Relaxed structures: C2/c PrNbO4(010) on P-4m2 Ga2AsP(100) [zincblende (110)]

3 cells of PrNbO4(010) on 4 of Ga2AsP(100), with [102] along [010]; the film is strained by +4.0% and −1.9% in the plane and +0.0% along its normal. The learned potential PET-MAD placed the film on the substrate, for up to three pairs of terminations. DFT then relaxed up to 6 Å on each side of the interface, with the rest of the substrate held and the rest of the film rigid, and the same atoms of each slab alone.

The interface (24 As, 48 Ga, 24 Nb, 96 O, 24 P and 24 Pr atoms), relaxed in r2SCAN+rVV10:
240
Lattice="-7.8245 0 0 -3.9122 -11.1223 0 0 0 60.48" pbc="T T F"
As -7.824 -10.952 7.505
As -3.912 -10.952 7.505
As -7.824 -5.391 7.505
As -3.912 -5.391 7.505
Ga -9.781 -6.575 8.241
Ga -5.869 -6.575 8.241
Ga -5.869 -1.014 8.241
Ga -1.956 -1.014 8.241
Ga -7.818 -9.688 9.627
Ga -3.906 -9.688 9.627
Ga -7.818 -4.126 9.627
Ga -3.906 -4.126 9.627
P -9.775 -8.339 9.774
P -5.863 -8.339 9.774
P -5.863 -2.777 9.774
P -1.951 -2.777 9.774
As -7.821 -11.084 11.667
As -3.908 -11.084 11.667
Ga -9.776 -6.972 11.725
Ga -5.864 -6.972 11.725
As -7.821 -5.523 11.667
As -3.908 -5.523 11.667
Ga -5.864 -1.411 11.725
Ga -1.952 -1.411 11.725
Ga -7.824 -9.683 13.652
Ga -3.912 -9.683 13.652
P -9.781 -8.342 13.652
P -5.868 -8.342 13.652
Ga -7.824 -4.122 13.652
Ga -3.912 -4.122 13.652
P -5.868 -2.781 13.652
P -1.956 -2.781 13.652
Ga -9.781 -7 15.608
Ga -5.868 -7 15.608
As -7.824 -5.561 15.608
As -3.912 -5.561 15.608
Ga -5.868 -1.439 15.608
Ga -1.956 -1.439 15.608
As -3.912 0 15.608
As 0 0 15.608
Ga -7.824 -9.683 17.564
Ga -3.912 -9.683 17.564
P -9.781 -8.342 17.564
P -5.868 -8.342 17.564
Ga -7.824 -4.122 17.564
Ga -3.912 -4.122 17.564
P -5.868 -2.781 17.564
P -1.956 -2.781 17.564
Ga -9.781 -7 19.521
Ga -5.868 -7 19.521
As -7.824 -5.561 19.521
As -3.912 -5.561 19.521
Ga -5.868 -1.439 19.521
Ga -1.956 -1.439 19.521
As -3.912 0 19.521
As 0 0 19.521
Ga -7.824 -9.683 21.477
Ga -3.912 -9.683 21.477
P -9.781 -8.342 21.477
P -5.868 -8.342 21.477
Ga -7.824 -4.122 21.477
Ga -3.912 -4.122 21.477
P -5.868 -2.781 21.477
P -1.956 -2.781 21.477
Ga -9.781 -7 23.433
Ga -5.868 -7 23.433
As -7.824 -5.561 23.433
As -3.912 -5.561 23.433
Ga -5.868 -1.439 23.433
Ga -1.956 -1.439 23.433
As -3.912 0 23.433
As 0 0 23.433
Ga -7.826 -9.588 25.337
Ga -3.911 -9.601 25.327
P -5.859 -2.875 25.339
P -1.966 -2.872 25.338
P -9.775 -8.254 25.43
P -5.874 -8.255 25.434
Ga -3.913 -4.21 25.435
Ga -7.825 -4.215 25.491
As -7.816 -0.183 27.055
As -7.834 -11.09 27.199
Ga -5.778 -1.456 27.185
Ga -2.045 -1.431 27.168
Ga -9.772 -7.024 27.529
Ga -5.878 -7.03 27.54
As -3.912 -5.593 27.49
As -7.825 -5.502 27.673
Ga -3.909 -9.64 28.656
Ga -7.842 -9.735 29.18
Ga -3.894 -3.838 29.154
Ga -7.83 -3.438 29.238
P -5.736 -2.41 29.289
P -2.079 -2.374 29.268
P -5.803 -8.55 29.37
P -9.859 -8.515 29.382
O -7.87 -10.558 31.04
O -3.844 -4.121 31.138
O -7.748 -0.304 31.147
O -4.008 -6.86 31.29
O -7.868 -3.393 31.255
O -7.784 -7.732 31.374
Pr -3.908 -1.757 31.931
Pr -3.933 -9.129 32.008
Pr -7.831 -5.555 32.193
Nb -7.817 -1.74 32.224
Nb -7.834 -9.213 32.377
Nb -3.925 -5.492 32.404
O -1.723 -1.623 33.039
O -6.073 -9.363 33.135
O -6.088 -1.91 33.06
O -9.602 -9.087 33.155
O -2.151 -5.655 33.18
O -5.699 -5.325 33.165
O -3.639 -3.467 33.839
O -4.176 -0.08 33.799
O -11.486 -10.903 33.858
O -4.2 -7.486 33.922
O -7.558 -7.222 33.993
O -8.106 -3.842 33.957
Nb -9.789 -11.047 34.707
Nb -5.865 -7.357 34.845
Nb -1.975 -3.665 34.78
Pr -5.866 -11.076 34.911
Pr -5.875 -3.611 34.927
Pr -9.8 -7.373 34.964
O -6.173 -1.38 35.83
O -9.481 -9.619 35.86
O -6.146 -8.846 35.915
O -5.58 -5.867 35.912
O -2.285 -5.12 35.894
O -1.673 -2.181 35.86
O -4.215 -10.707 36.759
O -3.622 -7.712 36.762
O -8.128 -6.999 36.759
O -7.534 -4.005 36.762
O -4.215 -3.292 36.759
O -3.622 -0.297 36.762
Pr -7.837 -9.209 37.747
Pr -3.925 -5.502 37.747
Pr -7.837 -1.794 37.747
Nb -3.923 -9.209 37.817
Nb -7.835 -5.501 37.817
Nb -3.923 -1.794 37.817
O -10.149 -9.499 38.761
O -5.521 -8.909 38.755
O -6.237 -5.792 38.761
O -9.434 -5.201 38.755
O -2.325 -2.085 38.761
O -5.521 -1.494 38.755
O -7.477 -10.76 39.601
O -8.194 -7.65 39.598
O -3.564 -7.053 39.601
O -4.281 -3.943 39.598
O -7.477 -3.345 39.601
O -0.369 -0.235 39.598
Nb -5.88 -11.066 40.541
Nb -9.792 -7.358 40.541
Nb -5.88 -3.651 40.541
Pr -9.79 -11.062 40.609
Pr -5.878 -7.354 40.609
Pr -1.966 -3.647 40.609
O -5.584 -9.567 41.596
O -10.085 -8.855 41.6
O -9.496 -5.859 41.596
O -6.173 -5.147 41.6
O -5.584 -2.152 41.596
O -2.26 -1.44 41.6
O -8.128 -10.707 42.449
O -4.215 -6.999 42.449
O -8.128 -3.292 42.449
O -7.534 -7.712 42.452
O -3.622 -4.005 42.452
O -7.534 -0.297 42.452
Pr -3.925 -9.209 43.437
Pr -7.837 -5.502 43.437
Pr -3.925 -1.794 43.437
Nb -7.835 -9.209 43.507
Nb -3.923 -5.501 43.507
Nb -7.835 -1.794 43.507
O -9.434 -8.909 44.444
O -5.521 -5.201 44.444
O -1.609 -1.494 44.444
O -6.237 -9.499 44.451
O -2.325 -5.792 44.451
O -6.237 -2.085 44.451
O -11.389 -10.76 45.291
O -4.281 -7.65 45.288
O -7.477 -7.053 45.291
O -8.194 -3.943 45.288
O -3.564 -3.345 45.291
O -4.281 -0.235 45.288
Nb -9.792 -11.066 46.231
Nb -5.88 -7.358 46.231
Nb -1.968 -3.651 46.231
Pr -5.878 -11.062 46.299
Pr -9.79 -7.354 46.299
Pr -5.878 -3.647 46.299
O -9.496 -9.567 47.286
O -6.173 -8.855 47.29
O -5.584 -5.859 47.286
O -2.26 -5.147 47.29
O -1.671 -2.152 47.286
O -6.173 -1.44 47.29
O -4.234 -10.667 48.219
O -3.611 -7.755 48.218
O -8.146 -6.959 48.219
O -7.523 -4.048 48.218
O -4.234 -3.252 48.219
O -3.611 -0.34 48.218
Pr -7.839 -9.211 49.157
Pr -3.927 -5.504 49.157
Pr -7.839 -1.796 49.157
Nb -3.926 -9.209 49.328
Nb -7.838 -5.502 49.328
Nb -3.926 -1.794 49.328
O -10.064 -9.418 50.186
O -5.614 -9.015 50.186
O -6.152 -5.711 50.186
O -9.526 -5.308 50.186
O -2.24 -2.003 50.186
O -5.614 -1.601 50.186
O -7.626 -10.925 51.002
O -8.052 -7.515 51.014
O -3.714 -7.218 51.002
O -4.14 -3.808 51.014
O -7.626 -3.51 51.002
O -0.227 -0.1 51.014
Nb -5.885 -11.073 51.833
Nb -9.798 -7.366 51.833
Nb -5.885 -3.659 51.833
Pr -9.795 -11.07 52.025
Pr -5.883 -7.363 52.025
Pr -1.971 -3.655 52.025
O -5.808 -9.608 52.91
O -9.884 -8.832 52.91
O -9.72 -5.9 52.91
O -5.971 -5.125 52.91
O -5.808 -2.193 52.91
O -2.059 -1.417 52.91

The strained slab of C2/c PrNbO4(010) alone (24 Nb, 96 O and 24 Pr atoms), relaxed in r2SCAN+rVV10:
144
Lattice="-7.8245 0 0 -3.9122 -11.1223 0 0 0 35.84" pbc="T T F"
O -7.908 -10.695 7.085
O -7.752 -7.753 7.085
O -3.996 -6.988 7.085
O -3.84 -4.046 7.085
O -7.908 -3.28 7.085
O -7.752 -0.338 7.085
Pr -3.916 -9.224 7.994
Pr -7.828 -5.517 7.994
Pr -3.916 -1.809 7.994
Nb -7.829 -9.224 8.152
Nb -3.917 -5.517 8.152
Nb -7.829 -1.809 8.152
O -6.075 -9.386 8.974
O -9.582 -9.063 8.977
O -2.163 -5.678 8.974
O -5.669 -5.356 8.977
O -6.075 -1.971 8.974
O -1.757 -1.649 8.977
O -11.465 -10.89 9.811
O -4.191 -7.558 9.812
O -7.553 -7.182 9.811
O -8.104 -3.85 9.812
O -3.64 -3.475 9.811
O -4.191 -0.143 9.812
Nb -9.784 -11.076 10.685
Nb -5.872 -7.368 10.685
Nb -1.96 -3.661 10.685
Pr -5.872 -11.076 10.818
Pr -9.784 -7.368 10.818
Pr -5.872 -3.661 10.818
O -9.479 -9.601 11.772
O -6.174 -8.844 11.772
O -5.567 -5.893 11.772
O -2.262 -5.136 11.772
O -1.655 -2.186 11.772
O -6.174 -1.429 11.772
O -4.209 -10.719 12.656
O -3.615 -7.724 12.658
O -8.121 -7.011 12.656
O -7.527 -4.017 12.658
O -4.209 -3.304 12.656
O -3.615 -0.309 12.658
Pr -7.831 -9.221 13.643
Pr -3.919 -5.514 13.643
Pr -7.831 -1.806 13.643
Nb -3.917 -9.221 13.713
Nb -7.829 -5.513 13.713
Nb -3.917 -1.806 13.713
O -10.143 -9.511 14.658
O -5.515 -8.921 14.651
O -6.231 -5.804 14.658
O -9.427 -5.213 14.651
O -2.319 -2.097 14.658
O -5.515 -1.506 14.651
O -7.47 -10.772 15.498
O -8.187 -7.662 15.494
O -3.558 -7.065 15.498
O -4.275 -3.955 15.494
O -7.47 -3.357 15.498
O -0.363 -0.247 15.494
Nb -5.873 -11.078 16.437
Nb -9.786 -7.37 16.437
Nb -5.873 -3.663 16.437
Pr -9.784 -11.074 16.506
Pr -5.871 -7.366 16.506
Pr -1.959 -3.659 16.506
O -5.577 -9.579 17.493
O -10.079 -8.867 17.496
O -9.489 -5.871 17.493
O -6.166 -5.159 17.496
O -5.577 -2.164 17.493
O -2.254 -1.452 17.496
O -8.121 -10.719 18.345
O -7.527 -7.724 18.348
O -4.209 -7.011 18.345
O -3.615 -4.017 18.348
O -8.121 -3.304 18.345
O -7.527 -0.309 18.348
Pr -3.919 -9.221 19.333
Pr -7.831 -5.514 19.333
Pr -3.919 -1.806 19.333
Nb -7.829 -9.221 19.403
Nb -3.917 -5.513 19.403
Nb -7.829 -1.806 19.403
O -6.231 -9.511 20.348
O -9.427 -8.921 20.34
O -2.319 -5.804 20.348
O -5.515 -5.213 20.34
O -6.231 -2.097 20.348
O -1.603 -1.506 20.34
O -11.382 -10.772 21.187
O -4.275 -7.662 21.184
O -7.47 -7.065 21.187
O -8.187 -3.955 21.184
O -3.558 -3.357 21.187
O -4.275 -0.247 21.184
Nb -9.786 -11.078 22.127
Nb -5.873 -7.37 22.127
Nb -1.961 -3.663 22.127
Pr -5.871 -11.074 22.195
Pr -9.784 -7.366 22.195
Pr -5.871 -3.659 22.195
O -9.489 -9.579 23.182
O -6.166 -8.867 23.186
O -5.577 -5.871 23.182
O -2.254 -5.159 23.186
O -1.665 -2.164 23.182
O -6.166 -1.452 23.186
O -4.227 -10.679 24.115
O -3.605 -7.767 24.115
O -8.14 -6.971 24.115
O -7.517 -4.06 24.115
O -4.227 -3.264 24.115
O -3.605 -0.352 24.115
Pr -7.832 -9.223 25.053
Pr -3.92 -5.516 25.053
Pr -7.832 -1.809 25.053
Nb -3.92 -9.221 25.224
Nb -7.832 -5.514 25.224
Nb -3.92 -1.806 25.224
O -10.058 -9.43 26.082
O -5.608 -9.027 26.082
O -6.145 -5.723 26.082
O -9.52 -5.32 26.082
O -2.233 -2.015 26.082
O -5.608 -1.613 26.082
O -7.62 -10.937 26.898
O -8.045 -7.527 26.91
O -3.707 -7.23 26.898
O -4.133 -3.82 26.91
O -7.62 -3.522 26.898
O -0.221 -0.112 26.91
Nb -5.879 -11.085 27.729
Nb -9.791 -7.378 27.729
Nb -5.879 -3.671 27.729
Pr -9.789 -11.082 27.922
Pr -5.877 -7.375 27.922
Pr -1.964 -3.667 27.922
O -5.801 -9.62 28.806
O -9.877 -8.844 28.806
O -9.713 -5.912 28.806
O -5.965 -5.137 28.806
O -5.801 -2.205 28.806
O -2.053 -1.429 28.806

The interface (24 As, 48 Ga, 24 Nb, 96 O, 24 P and 24 Pr atoms), relaxed in r2SCAN+rVV10:
240
Lattice="-7.8245 0 0 -3.9122 -11.1223 0 0 0 60.48" pbc="T T F"
P -9.78 -8.175 7.543
P -5.868 -8.175 7.543
P -5.868 -2.614 7.543
P -1.956 -2.614 7.543
Ga -7.826 -9.314 8.085
Ga -3.914 -9.314 8.085
Ga -7.826 -3.753 8.085
Ga -3.914 -3.753 8.085
Ga -9.775 -7.006 9.611
Ga -5.863 -7.006 9.611
Ga -5.863 -1.445 9.611
Ga -1.951 -1.445 9.611
As -7.82 -5.57 9.655
As -3.907 -5.57 9.655
As -7.82 -0.009 9.655
As -3.908 -0.009 9.655
Ga -7.823 -9.679 11.626
Ga -3.91 -9.679 11.626
P -9.779 -8.326 11.612
P -5.867 -8.326 11.612
Ga -7.823 -4.118 11.626
Ga -3.91 -4.118 11.626
P -5.867 -2.765 11.612
P -1.955 -2.765 11.612
Ga -9.781 -7 13.573
Ga -5.868 -7 13.573
As -7.824 -5.561 13.573
As -3.912 -5.561 13.573
Ga -5.868 -1.439 13.573
Ga -1.956 -1.439 13.573
As -3.912 0 13.573
As 0 0 13.573
Ga -7.824 -9.683 15.529
Ga -3.912 -9.683 15.529
P -9.781 -8.342 15.529
P -5.868 -8.342 15.529
Ga -7.824 -4.122 15.529
Ga -3.912 -4.122 15.529
P -5.868 -2.781 15.529
P -1.956 -2.781 15.529
Ga -9.781 -7 17.485
Ga -5.868 -7 17.485
As -7.824 -5.561 17.485
As -3.912 -5.561 17.485
Ga -5.868 -1.439 17.485
Ga -1.956 -1.439 17.485
As -3.912 0 17.485
As 0 0 17.485
Ga -7.824 -9.683 19.441
Ga -3.912 -9.683 19.441
P -9.781 -8.342 19.441
P -5.868 -8.342 19.441
Ga -7.824 -4.122 19.441
Ga -3.912 -4.122 19.441
P -5.868 -2.781 19.441
P -1.956 -2.781 19.441
Ga -9.781 -7 21.397
Ga -5.868 -7 21.397
As -7.824 -5.561 21.397
As -3.912 -5.561 21.397
Ga -5.868 -1.439 21.397
Ga -1.956 -1.439 21.397
As -3.912 0 21.397
As 0 0 21.397
Ga -7.824 -9.683 23.353
Ga -3.912 -9.683 23.353
P -9.781 -8.342 23.353
P -5.868 -8.342 23.353
Ga -7.824 -4.122 23.353
Ga -3.912 -4.122 23.353
P -5.868 -2.781 23.353
P -1.956 -2.781 23.353
Ga -9.783 -6.901 25.245
Ga -5.866 -6.908 25.218
Ga -5.868 -1.512 25.346
As -7.817 -0.08 25.279
As -3.92 -0.075 25.281
As -7.831 -5.464 25.372
As -3.905 -5.462 25.369
Ga -1.957 -1.509 25.386
P -5.858 -8.484 26.965
Ga -7.894 -9.659 27.131
Ga -3.84 -9.688 27.146
P -9.791 -8.315 27.098
P -5.865 -2.801 27.391
Ga -7.832 -4.143 27.488
Ga -3.903 -4.14 27.48
P -1.958 -2.718 27.527
Ga -5.862 -6.838 28.494
Ga -5.844 -1.124 29.043
Ga -9.8 -7.028 29.051
Ga -1.963 -0.791 29.103
As -7.932 -10.696 29.27
As -3.79 -10.742 29.288
As -7.77 -5.744 29.366
As -3.977 -5.705 29.385
O -9.835 -7.902 30.958
O -5.791 -1.466 31.049
O -5.794 -8.793 31.157
O -2.002 -0.816 31.157
O -5.957 -4.217 31.298
O -1.909 -5.096 31.373
Pr -9.775 -10.223 31.921
Pr -5.879 -6.5 32.012
Nb -5.862 -10.289 32.149
Pr -1.93 -2.924 32.178
Nb -9.785 -6.607 32.332
Nb -5.86 -2.805 32.352
O -4.152 -10.404 33.013
O -7.564 -10.128 33.018
O -8.028 -6.753 33.088
O -3.715 -6.438 33.137
O -4.093 -2.987 33.141
O -7.62 -2.652 33.136
O -10.042 -8.555 33.759
O -5.585 -0.806 33.795
O -5.601 -8.194 33.879
O -6.15 -4.86 33.917
O -2.213 -1.186 33.911
O -1.657 -4.548 33.991
Nb -3.911 -8.368 34.697
Nb -3.91 -0.999 34.731
Nb -7.797 -4.693 34.847
Pr -7.804 -8.421 34.886
Pr -3.913 -4.706 34.933
Pr -7.814 -0.949 34.903
O -7.52 -10.648 35.825
O -4.199 -9.839 35.802
O -3.584 -6.944 35.846
O -8.086 -6.195 35.898
O -7.51 -3.193 35.9
O -4.223 -2.448 35.852
O -9.469 -8.754 36.739
O -6.151 -8.041 36.736
O -5.557 -5.046 36.739
O -2.238 -4.334 36.736
O -1.645 -1.339 36.739
O -6.151 -0.626 36.736
Pr -5.86 -10.251 37.724
Pr -9.772 -6.544 37.724
Pr -5.86 -2.836 37.724
Nb -9.771 -10.251 37.794
Nb -5.858 -6.543 37.794
Nb -1.946 -2.836 37.794
O -8.172 -10.541 38.738
O -3.544 -9.951 38.731
O -4.26 -6.834 38.738
O -7.456 -6.243 38.731
O -8.172 -3.126 38.738
O -3.544 -2.536 38.731
O -6.216 -8.692 39.575
O -9.412 -8.094 39.578
O -2.304 -4.985 39.575
O -5.5 -4.387 39.578
O -6.216 -1.277 39.575
O -1.587 -0.679 39.578
Nb -7.815 -8.4 40.518
Nb -3.903 -4.693 40.518
Nb -7.815 -0.985 40.518
Pr -3.901 -8.396 40.586
Pr -7.813 -4.689 40.586
Pr -3.901 -0.981 40.586
O -11.431 -10.609 41.573
O -8.108 -9.896 41.576
O -7.519 -6.901 41.573
O -4.196 -6.189 41.576
O -3.607 -3.194 41.573
O -8.108 -2.482 41.576
O -5.557 -8.754 42.428
O -10.063 -8.041 42.425
O -9.469 -5.046 42.428
O -6.151 -4.334 42.425
O -5.557 -1.339 42.428
O -2.238 -0.626 42.425
Pr -9.772 -10.251 43.413
Pr -5.86 -6.544 43.413
Pr -1.948 -2.836 43.413
Nb -5.858 -10.251 43.483
Nb -9.771 -6.543 43.483
Nb -5.858 -2.836 43.483
O -4.26 -10.541 44.428
O -7.456 -9.951 44.421
O -8.172 -6.834 44.428
O -3.544 -6.243 44.421
O -4.26 -3.126 44.428
O -7.456 -2.536 44.421
O -10.129 -8.692 45.264
O -5.5 -8.094 45.268
O -6.216 -4.985 45.264
O -1.587 -4.387 45.268
O -2.304 -1.277 45.264
O -5.5 -0.679 45.268
Nb -3.903 -8.4 46.207
Nb -7.815 -4.693 46.207
Nb -3.903 -0.985 46.207
Pr -7.813 -8.396 46.276
Pr -3.901 -4.689 46.276
Pr -7.813 -0.981 46.276
O -7.519 -10.609 47.263
O -4.196 -9.896 47.266
O -3.607 -6.901 47.263
O -8.108 -6.189 47.266
O -7.519 -3.194 47.263
O -4.196 -2.482 47.266
O -9.458 -8.797 48.195
O -6.169 -8.001 48.196
O -5.546 -5.09 48.195
O -2.257 -4.294 48.196
O -1.634 -1.382 48.195
O -6.169 -0.586 48.196
Pr -5.862 -10.253 49.134
Pr -9.774 -6.546 49.134
Pr -5.862 -2.838 49.134
Nb -9.774 -10.251 49.304
Nb -5.861 -6.543 49.304
Nb -1.949 -2.836 49.304
O -8.087 -10.46 50.163
O -3.637 -10.057 50.162
O -4.175 -6.753 50.163
O -7.549 -6.35 50.162
O -8.087 -3.045 50.163
O -3.637 -2.642 50.162
O -6.075 -8.557 50.99
O -9.561 -8.26 50.978
O -2.162 -4.85 50.99
O -5.649 -4.552 50.978
O -6.075 -1.142 50.99
O -1.737 -0.845 50.978
Nb -7.821 -8.408 51.809
Nb -3.908 -4.7 51.809
Nb -7.821 -0.993 51.809
Pr -3.906 -8.405 52.002
Pr -7.818 -4.697 52.002
Pr -3.906 -0.99 52.002
O -3.83 -10.65 52.886
O -7.907 -9.874 52.887
O -7.743 -6.942 52.886
O -3.994 -6.167 52.887
O -3.83 -3.235 52.886
O -7.907 -2.459 52.887
